Relaxed structures from a DFT study of GaBr3 adsorbed on α-cristobalite SiO2(101) with 4.9 single silanols per nm²

They can include metastable forms and reference structures, such as a clean host or a free molecule. Learned potentials proposed many of the starting structures, and made any amorphous part.

A slab (Br3GaH16O64Si32), relaxed in r2SCAN+rVV10 with the first 40 atoms held:
116
Lattice="12.8567 0 0 -2.0524 12.6918 0 0 0 29" pbc="T T F"
H 7.08 2.814 5
H 3.353 5.987 5
H -0.375 9.16 5
H 8.755 12.333 5
H 1.73 0.184 5.474
H 10.859 3.357 5.474
H 7.132 6.53 5.474
H 3.405 9.703 5.474
O 5.86 1.102 6.332
O 2.133 4.275 6.332
O 11.262 7.448 6.332
O 7.535 10.621 6.332
Si 6.589 2.542 6.355
Si 2.862 5.715 6.355
Si -0.866 8.888 6.355
Si 8.264 12.061 6.355
Si 2.254 0.294 6.843
O 9.267 0.518 6.773
Si 11.383 3.467 6.843
O 5.539 3.691 6.773
Si 7.656 6.64 6.843
O 1.812 6.864 6.773
Si 3.929 9.813 6.843
O 10.941 10.037 6.773
O 0 2.816 6.898
O 9.129 5.989 6.898
O 5.402 9.162 6.898
O 1.675 12.335 6.898
Si 5.232 0.017 7.345
O 2.383 1.84 7.29
Si 1.505 3.19 7.345
O 11.512 5.013 7.29
Si 10.634 6.363 7.345
O 7.785 8.186 7.29
Si 6.907 9.536 7.345
O 4.058 11.358 7.29
O 7.806 2.577 7.414
O 4.078 5.75 7.414
O 0.351 8.923 7.414
O 9.48 12.096 7.414
Si 9.106 1.722 7.858
O 10.41 2.674 7.863
Si 5.376 4.893 7.853
O 6.681 5.846 7.864
Si 1.646 8.062 7.85
O 2.952 9.015 7.865
Si 10.781 11.238 7.853
O -0.774 12.193 7.865
O 5.252 0.647 8.828
O 1.528 3.827 8.825
O 10.695 7.014 8.813
O 6.908 10.148 8.842
O 1.403 7.475 9.333
O 8.923 1.191 9.374
O 5.178 4.335 9.357
O 10.595 10.666 9.355
O 0.118 2.124 10.239
O 9.237 5.293 10.158
Si 10.017 6.71 10.231
Si 4.597 0.384 10.276
Si 0.873 3.558 10.269
O 5.421 8.511 10.267
Si 6.245 9.902 10.295
O 1.78 11.647 10.251
O 3.57 1.584 10.619
O -0.17 4.742 10.615
O 8.961 7.894 10.554
O 5.29 11.142 10.672
Si 9.402 1.385 10.913
Si 5.655 4.529 10.892
Si 1.914 7.644 10.859
Si 11.09 10.852 10.889
O 3.377 6.989 11.013
O 10.875 0.775 11.139
O 7.142 3.939 11.1
O -0.296 10.247 11.121
O 9.51 2.945 11.341
Si 8.681 4.326 11.342
O 5.761 6.087 11.315
O 2.064 9.203 11.251
O -1.687 12.405 11.308
O 5.76 0.416 11.397
Si 12.427 1.115 11.393
O 2.038 3.592 11.388
O 11.146 6.739 11.382
Si 4.884 7.447 11.374
O 7.438 9.853 11.399
Si 1.259 10.596 11.38
Si 8.784 9.033 11.674
Si 3.35 2.72 11.755
O 4.631 3.706 11.834
Si -0.394 5.871 11.758
O 0.876 6.867 11.829
O 10.042 10.017 11.813
Si 5.039 12.283 11.8
O 8.359 0.595 11.856
O 8.873 5.161 12.745
O -0.204 1.821 12.842
O 5.017 8.192 12.798
O 1.481 11.258 12.848
H 8.633 7.172 12.98
O 8.61 8.148 13.093
H 0.689 1.756 13.208
O 2.987 2.029 13.182
H 9.726 5.047 13.19
O -0.761 5.165 13.175
H 2.366 11.174 13.227
O 4.681 11.645 13.243
H -0.404 4.287 13.349
H 3.444 1.217 13.425
H 5.299 7.727 13.598
H 5.36 11.136 13.709
Br 7.7 10.864 14.755
Ga 8.319 8.663 15.011
Br 6.639 7.181 15.564
Br 10.347 8.244 15.943

A slab (Br3GaH16O64Si32), relaxed in r2SCAN+rVV10 with the first 40 atoms held:
116
Lattice="12.8567 0 0 -2.0524 12.6918 0 0 0 29" pbc="T T F"
H 7.08 2.814 5
H 3.353 5.987 5
H -0.375 9.16 5
H 8.755 12.333 5
H 1.73 0.184 5.474
H 10.859 3.357 5.474
H 7.132 6.53 5.474
H 3.405 9.703 5.474
O 5.86 1.102 6.332
O 2.133 4.275 6.332
O 11.262 7.448 6.332
O 7.535 10.621 6.332
Si 6.589 2.542 6.355
Si 2.862 5.715 6.355
Si -0.866 8.888 6.355
Si 8.264 12.061 6.355
Si 2.254 0.294 6.843
O 9.267 0.518 6.773
Si 11.383 3.467 6.843
O 5.539 3.691 6.773
Si 7.656 6.64 6.843
O 1.812 6.864 6.773
Si 3.929 9.813 6.843
O 10.941 10.037 6.773
O 0 2.816 6.898
O 9.129 5.989 6.898
O 5.402 9.162 6.898
O 1.675 12.335 6.898
Si 5.232 0.017 7.345
O 2.383 1.84 7.29
Si 1.505 3.19 7.345
O 11.512 5.013 7.29
Si 10.634 6.363 7.345
O 7.785 8.186 7.29
Si 6.907 9.536 7.345
O 4.058 11.358 7.29
O 7.806 2.577 7.414
O 4.078 5.75 7.414
O 0.351 8.923 7.414
O 9.48 12.096 7.414
Si 9.102 1.718 7.849
Si 10.774 11.238 7.85
O 10.408 2.67 7.864
Si 5.38 4.893 7.854
O 6.681 5.848 7.864
Si 1.65 8.069 7.86
O 2.955 9.019 7.863
O -0.773 12.186 7.866
O 5.312 0.634 8.828
O 1.516 3.792 8.848
O 10.668 7.007 8.82
O 6.927 10.177 8.823
O 8.871 1.141 9.334
O 10.528 10.67 9.341
O 5.199 4.33 9.362
O 1.458 7.553 9.383
O 9.253 5.292 10.213
O 5.511 8.478 10.232
O 1.783 11.64 10.211
Si 4.654 0.346 10.261
O 0.064 2.131 10.282
Si 0.871 3.532 10.306
Si 10.008 6.724 10.26
Si 6.275 9.909 10.27
O 3.614 1.554 10.554
O 8.966 7.906 10.606
O 5.243 11.095 10.629
O -0.1 4.759 10.686
Si 9.387 1.318 10.858
Si 5.699 4.526 10.893
Si 1.929 7.731 10.927
Si 11.027 10.831 10.869
O 10.847 0.652 11.009
O -0.348 10.202 11.004
O 7.173 3.928 11.123
O 3.409 7.134 11.134
O 9.542 2.877 11.251
O 5.763 6.079 11.314
Si 1.161 10.655 11.332
O -1.696 12.38 11.314
O 5.762 0.35 11.427
Si 12.363 1.066 11.377
O 2.065 3.491 11.409
Si 8.732 4.267 11.365
O 11.172 6.75 11.379
Si 4.96 7.479 11.389
O 2.008 9.285 11.397
O 7.447 9.921 11.382
Si 3.422 2.685 11.679
O 8.343 0.565 11.826
O 4.66 3.692 11.828
Si -0.368 5.912 11.797
Si 8.741 9.03 11.753
O 10.027 10.011 11.839
Si 5.06 12.21 11.801
O 0.902 6.911 11.864
O 1.257 11.558 12.703
O 12.516 1.789 12.814
O 8.964 4.965 12.817
O 5.156 8.197 12.836
H 3.327 0.802 12.937
O 3.276 1.774 13.085
H 9.854 4.888 13.19
O -0.759 5.276 13.234
H 6.052 8.194 13.201
O 8.381 8.312 13.167
O 4.925 11.517 13.248
H 8.726 7.426 13.322
H 4.79 10.564 13.285
H 0.891 11.221 13.527
H -0.076 1.283 13.594
H -0.13 4.69 13.676
Br 2.058 4.273 14.908
Ga 2.908 2.144 15.01
Br 1.384 0.425 15.38
Br 4.918 1.862 16.019

A slab (Br3GaH16O64Si32), relaxed in r2SCAN+rVV10 with the first 40 atoms held:
116
Lattice="12.8567 0 0 -2.0524 12.6918 0 0 0 29" pbc="T T F"
H 7.08 2.814 5
H 3.353 5.987 5
H -0.375 9.16 5
H 8.755 12.333 5
H 1.73 0.184 5.474
H 10.859 3.357 5.474
H 7.132 6.53 5.474
H 3.405 9.703 5.474
O 5.86 1.102 6.332
O 2.133 4.275 6.332
O 11.262 7.448 6.332
O 7.535 10.621 6.332
Si 6.589 2.542 6.355
Si 2.862 5.715 6.355
Si -0.866 8.888 6.355
Si 8.264 12.061 6.355
Si 2.254 0.294 6.843
O 9.267 0.518 6.773
Si 11.383 3.467 6.843
O 5.539 3.691 6.773
Si 7.656 6.64 6.843
O 1.812 6.864 6.773
Si 3.929 9.813 6.843
O 10.941 10.037 6.773
O 0 2.816 6.898
O 9.129 5.989 6.898
O 5.402 9.162 6.898
O 1.675 12.335 6.898
Si 5.232 0.017 7.345
O 2.383 1.84 7.29
Si 1.505 3.19 7.345
O 11.512 5.013 7.29
Si 10.634 6.363 7.345
O 7.785 8.186 7.29
Si 6.907 9.536 7.345
O 4.058 11.358 7.29
O 7.806 2.577 7.414
O 4.078 5.75 7.414
O 0.351 8.923 7.414
O 9.48 12.096 7.414
Si 9.102 1.721 7.852
O 10.411 2.668 7.865
Si 5.378 4.893 7.852
O 6.682 5.848 7.863
Si 1.647 8.063 7.852
O 2.953 9.015 7.864
Si 10.781 11.239 7.853
O -0.775 12.194 7.866
O 5.256 0.656 8.823
O 1.532 3.79 8.843
O 10.706 7.013 8.814
O 6.919 10.152 8.84
O 1.415 7.488 9.342
O 8.869 1.181 9.356
O 5.195 4.333 9.354
O 10.591 10.676 9.36
O 9.299 5.248 10.152
Si 10.045 6.681 10.234
O 1.799 11.64 10.231
Si 4.61 0.381 10.273
O 0.126 2.127 10.326
Si 0.918 3.542 10.313
O 5.443 8.497 10.253
Si 6.264 9.888 10.293
O 3.579 1.568 10.635
O -0.108 4.745 10.645
O 8.966 7.843 10.564
O 5.303 11.116 10.684
Si 9.392 1.341 10.879
Si 5.688 4.526 10.885
Si 1.937 7.658 10.866
Si 11.091 10.835 10.894
O 10.858 0.681 11.004
O 3.398 6.996 11.014
O 7.179 3.935 11.079
O -0.284 10.248 11.1
O 9.536 2.893 11.33
Si 8.724 4.286 11.333
O 5.793 6.084 11.306
O 2.083 9.217 11.265
O 5.781 0.402 11.382
Si 12.374 1.076 11.391
O 2.088 3.563 11.423
O 11.174 6.727 11.383
Si 4.911 7.439 11.366
O 7.462 9.829 11.39
Si 1.267 10.605 11.368
O -1.714 12.376 11.369
Si 8.797 8.995 11.672
Si 3.412 2.697 11.794
O 4.671 3.714 11.83
Si -0.356 5.88 11.774
O 0.903 6.889 11.844
O 10.064 9.967 11.811
Si 5.045 12.262 11.804
O 8.375 0.562 11.86
O 8.926 5.111 12.74
O 12.495 1.802 12.842
O 5.059 8.188 12.789
O 1.456 11.3 12.827
H 8.647 7.147 12.991
O 8.616 8.122 13.098
O 3.249 2.016 13.247
H 9.793 5.013 13.161
O -0.731 5.192 13.198
H 2.34 11.254 13.216
O 4.674 11.632 13.247
H 3.213 1.056 13.296
H -0.278 4.376 13.432
H 12.423 1.26 13.631
H 5.319 7.717 13.592
H 5.338 11.101 13.706
Br 7.737 10.87 14.719
Ga 8.337 8.662 15.007
Br 6.638 7.22 15.595
Br 10.369 8.254 15.938

A slab (Br3GaH16O64Si32), relaxed in r2SCAN+rVV10 with the first 40 atoms held:
116
Lattice="12.8567 0 0 -2.0524 12.6918 0 0 0 29" pbc="T T F"
H 7.08 2.814 5
H 3.353 5.987 5
H -0.375 9.16 5
H 8.755 12.333 5
H 1.73 0.184 5.474
H 10.859 3.357 5.474
H 7.132 6.53 5.474
H 3.405 9.703 5.474
O 5.86 1.102 6.332
O 2.133 4.275 6.332
O 11.262 7.448 6.332
O 7.535 10.621 6.332
Si 6.589 2.542 6.355
Si 2.862 5.715 6.355
Si -0.866 8.888 6.355
Si 8.264 12.061 6.355
Si 2.254 0.294 6.843
O 9.267 0.518 6.773
Si 11.383 3.467 6.843
O 5.539 3.691 6.773
Si 7.656 6.64 6.843
O 1.812 6.864 6.773
Si 3.929 9.813 6.843
O 10.941 10.037 6.773
O 0 2.816 6.898
O 9.129 5.989 6.898
O 5.402 9.162 6.898
O 1.675 12.335 6.898
Si 5.232 0.017 7.345
O 2.383 1.84 7.29
Si 1.505 3.19 7.345
O 11.512 5.013 7.29
Si 10.634 6.363 7.345
O 7.785 8.186 7.29
Si 6.907 9.536 7.345
O 4.058 11.358 7.29
O 7.806 2.577 7.414
O 4.078 5.75 7.414
O 0.351 8.923 7.414
O 9.48 12.096 7.414
Si 1.654 8.066 7.849
Si 10.78 11.236 7.847
Si 9.108 1.721 7.851
O 10.41 2.676 7.865
Si 5.372 4.889 7.852
O 6.68 5.84 7.865
O 2.952 9.025 7.861
O -0.779 12.198 7.865
O 5.264 0.671 8.818
O 1.484 3.839 8.82
O 10.668 6.987 8.834
O 6.913 10.176 8.828
O 5.132 4.297 9.336
O 1.491 7.484 9.343
O 10.592 10.637 9.335
O 8.957 1.148 9.356
O 1.741 11.71 10.214
Si 4.591 0.424 10.258
Si 0.876 3.663 10.296
O 9.187 5.371 10.268
Si 10.01 6.766 10.288
O 5.531 8.506 10.299
Si 6.284 9.938 10.295
O 0.12 2.222 10.374
O 3.573 1.634 10.592
O 8.997 7.983 10.604
O -0.147 4.848 10.655
O 5.269 11.144 10.654
Si 9.409 1.378 10.893
Si 5.671 4.48 10.852
Si 1.993 7.723 10.866
Si -1.751 10.828 10.857
O 7.141 3.829 10.981
O 3.449 7.079 11.114
O -0.274 10.233 11.077
O 10.888 0.775 11.18
O 5.817 6.04 11.226
O 2.141 9.297 11.201
O -1.641 12.411 11.197
O 9.534 2.941 11.273
O 2.093 3.704 11.35
Si 8.646 4.29 11.34
Si 1.264 10.641 11.341
O 5.744 0.424 11.389
Si 12.444 1.078 11.364
O 11.153 6.772 11.43
Si 4.999 7.427 11.396
O 7.475 9.987 11.391
Si 3.348 2.766 11.729
O 8.35 0.607 11.83
Si -0.334 5.987 11.813
O 0.912 7.011 11.82
Si 8.777 9.103 11.756
O 10.076 10.064 11.831
Si 5.031 12.295 11.773
O 4.668 3.69 11.855
O 8.779 4.995 12.8
O 1.447 11.314 12.811
O -0.104 1.623 12.931
O 5.203 8.024 12.888
H 0.847 1.82 13.112
O 2.842 2.053 13.11
H 6.109 8.053 13.221
O 8.413 8.401 13.176
H 2.311 11.21 13.228
O 4.692 11.669 13.23
O -0.381 5.361 13.292
H 3.266 1.243 13.414
H 8.894 7.604 13.422
H 8.918 4.404 13.549
H 11.769 4.775 13.587
H 5.377 11.191 13.706
Br 8.624 11.994 14.37
Ga 11.844 1.234 14.698
Br 10.509 3.109 15.016
Br 0.832 1.166 16.028

A slab (H16O64Si32), relaxed in r2SCAN+rVV10 with the first 40 atoms held:
112
Lattice="12.8567 0 0 -2.0524 12.6918 0 0 0 25" pbc="T T F"
H 7.08 2.814 5
H 3.353 5.987 5
H -0.375 9.16 5
H 8.755 12.333 5
H 1.73 0.184 5.474
H 10.859 3.357 5.474
H 7.132 6.53 5.474
H 3.405 9.703 5.474
O 5.86 1.102 6.332
O 2.133 4.275 6.332
O 11.262 7.448 6.332
O 7.535 10.621 6.332
Si 6.589 2.542 6.355
Si 2.862 5.715 6.355
Si -0.866 8.888 6.355
Si 8.264 12.061 6.355
Si 2.254 0.294 6.843
O 9.267 0.518 6.773
Si 11.383 3.467 6.843
O 5.539 3.691 6.773
Si 7.656 6.64 6.843
O 1.812 6.864 6.773
Si 3.929 9.813 6.843
O 10.941 10.037 6.773
O 0 2.816 6.898
O 9.129 5.989 6.898
O 5.402 9.162 6.898
O 1.675 12.335 6.898
Si 5.232 0.017 7.345
O 2.383 1.84 7.29
Si 1.505 3.19 7.345
O 11.512 5.013 7.29
Si 10.634 6.363 7.345
O 7.785 8.186 7.29
Si 6.907 9.536 7.345
O 4.058 11.358 7.29
O 7.806 2.577 7.414
O 4.078 5.75 7.414
O 0.351 8.923 7.414
O 9.48 12.096 7.414
Si 1.646 8.064 7.849
Si 9.106 1.719 7.854
O 10.408 2.674 7.863
Si 5.377 4.893 7.854
O 6.68 5.847 7.865
O 2.954 9.014 7.866
Si 10.782 11.239 7.852
O -0.774 12.195 7.862
O 5.26 0.654 8.825
O 1.539 3.835 8.82
O 10.654 7.006 8.822
O 6.932 10.143 8.841
O 1.404 7.488 9.337
O 8.917 1.156 9.358
O 5.179 4.336 9.36
O 10.605 10.671 9.352
O 0.077 2.159 10.211
O 9.196 5.343 10.232
O 1.79 11.647 10.236
Si 4.6 0.387 10.268
Si 0.861 3.575 10.255
Si 9.987 6.759 10.266
O 5.462 8.518 10.302
Si 6.288 9.914 10.3
O 3.563 1.578 10.607
O -0.162 4.774 10.591
O 8.976 7.966 10.611
O 5.287 11.142 10.619
Si 9.395 1.368 10.893
Si 5.646 4.517 10.9
Si 1.908 7.662 10.863
Si 11.082 10.885 10.887
O 3.377 7.014 11.017
O 10.869 0.76 11.133
O 7.127 3.923 11.126
O -0.302 10.274 11.133
O 9.506 2.934 11.276
O 5.739 6.074 11.337
O 2.056 9.219 11.269
O -1.656 12.452 11.264
O 5.76 0.421 11.395
Si 12.417 1.135 11.364
O 2.019 3.581 11.385
Si 8.67 4.311 11.372
O 11.152 6.76 11.387
Si 4.891 7.448 11.37
O 7.443 9.916 11.428
Si 1.251 10.616 11.375
Si 3.332 2.708 11.746
Si -0.395 5.886 11.747
O 8.348 0.584 11.845
O 4.607 3.701 11.835
O 0.881 6.878 11.838
Si 8.788 9.077 11.784
O 10.026 10.116 11.829
Si 5.037 12.265 11.758
O -0.215 1.846 12.816
O 8.861 5.015 12.832
O 5.026 8.184 12.819
O 1.489 11.302 12.836
H 0.684 1.789 13.169
O 2.977 1.996 13.167
H 9.761 5.014 13.184
O -0.738 5.148 13.157
H 8.57 7.406 13.243
O 8.646 8.366 13.228
H 2.397 11.265 13.168
O 4.69 11.549 13.179
H 3.345 1.12 13.329
H -0.433 4.239 13.265
H 5.14 10.72 13.373
H 5.011 7.636 13.607
